Relaxed crystal structures

Pd5Se8 (F-43m), relaxed in r2SCAN+rVV10:
{"group": "F-43m", "cell": {"a": 10.418}, "sites": [["Pd", "4a", 0, 0, 0], ["Pd", "16e", 0.377, 0.377, 0.377], ["Se", "16e", 0.1356, 0.1356, 0.1356], ["Se", "16e", 0.6175, 0.6175, 0.6175]]}

Bi5Se8 (F-43m), relaxed in r2SCAN+rVV10:
{"group": "F-43m", "cell": {"a": 11.97}, "sites": [["Bi", "4a", 0, 0, 0], ["Bi", "16e", 0.3839, 0.3839, 0.3839], ["Se", "16e", 0.1309, 0.1309, 0.1309], ["Se", "16e", 0.6215, 0.6215, 0.6215]]}

Sb5S8 (F-43m), relaxed in r2SCAN+rVV10:
{"group": "F-43m", "cell": {"a": 11.304}, "sites": [["Sb", "4a", 0, 0, 0], ["Sb", "16e", 0.3831, 0.3831, 0.3831], ["S", "16e", 0.1252, 0.1252, 0.1252], ["S", "16e", 0.615, 0.615, 0.615]]}

Al5Se8 (F-43m), relaxed in r2SCAN+rVV10:
{"group": "F-43m", "cell": {"a": 10.397}, "sites": [["Al", "4a", 0, 0, 0], ["Al", "16e", 0.3847, 0.3847, 0.3847], ["Se", "16e", 0.1337, 0.1337, 0.1337], ["Se", "16e", 0.6238, 0.6238, 0.6238]]}

Al5Se8 (F-43m), relaxed in PBEsol:
{"group": "F-43m", "cell": {"a": 10.37}, "sites": [["Al", "4a", 0, 0, 0], ["Al", "16e", 0.3853, 0.3853, 0.3853], ["Se", "16e", 0.1343, 0.1343, 0.1343], ["Se", "16e", 0.6251, 0.6251, 0.6251]]}

Al5S8 (F-43m), relaxed in r2SCAN+rVV10:
{"group": "F-43m", "cell": {"a": 9.856}, "sites": [["Al", "4a", 0, 0, 0], ["Al", "16e", 0.3828, 0.3828, 0.3828], ["S", "16e", 0.1334, 0.1334, 0.1334], ["S", "16e", 0.6213, 0.6213, 0.6213]]}
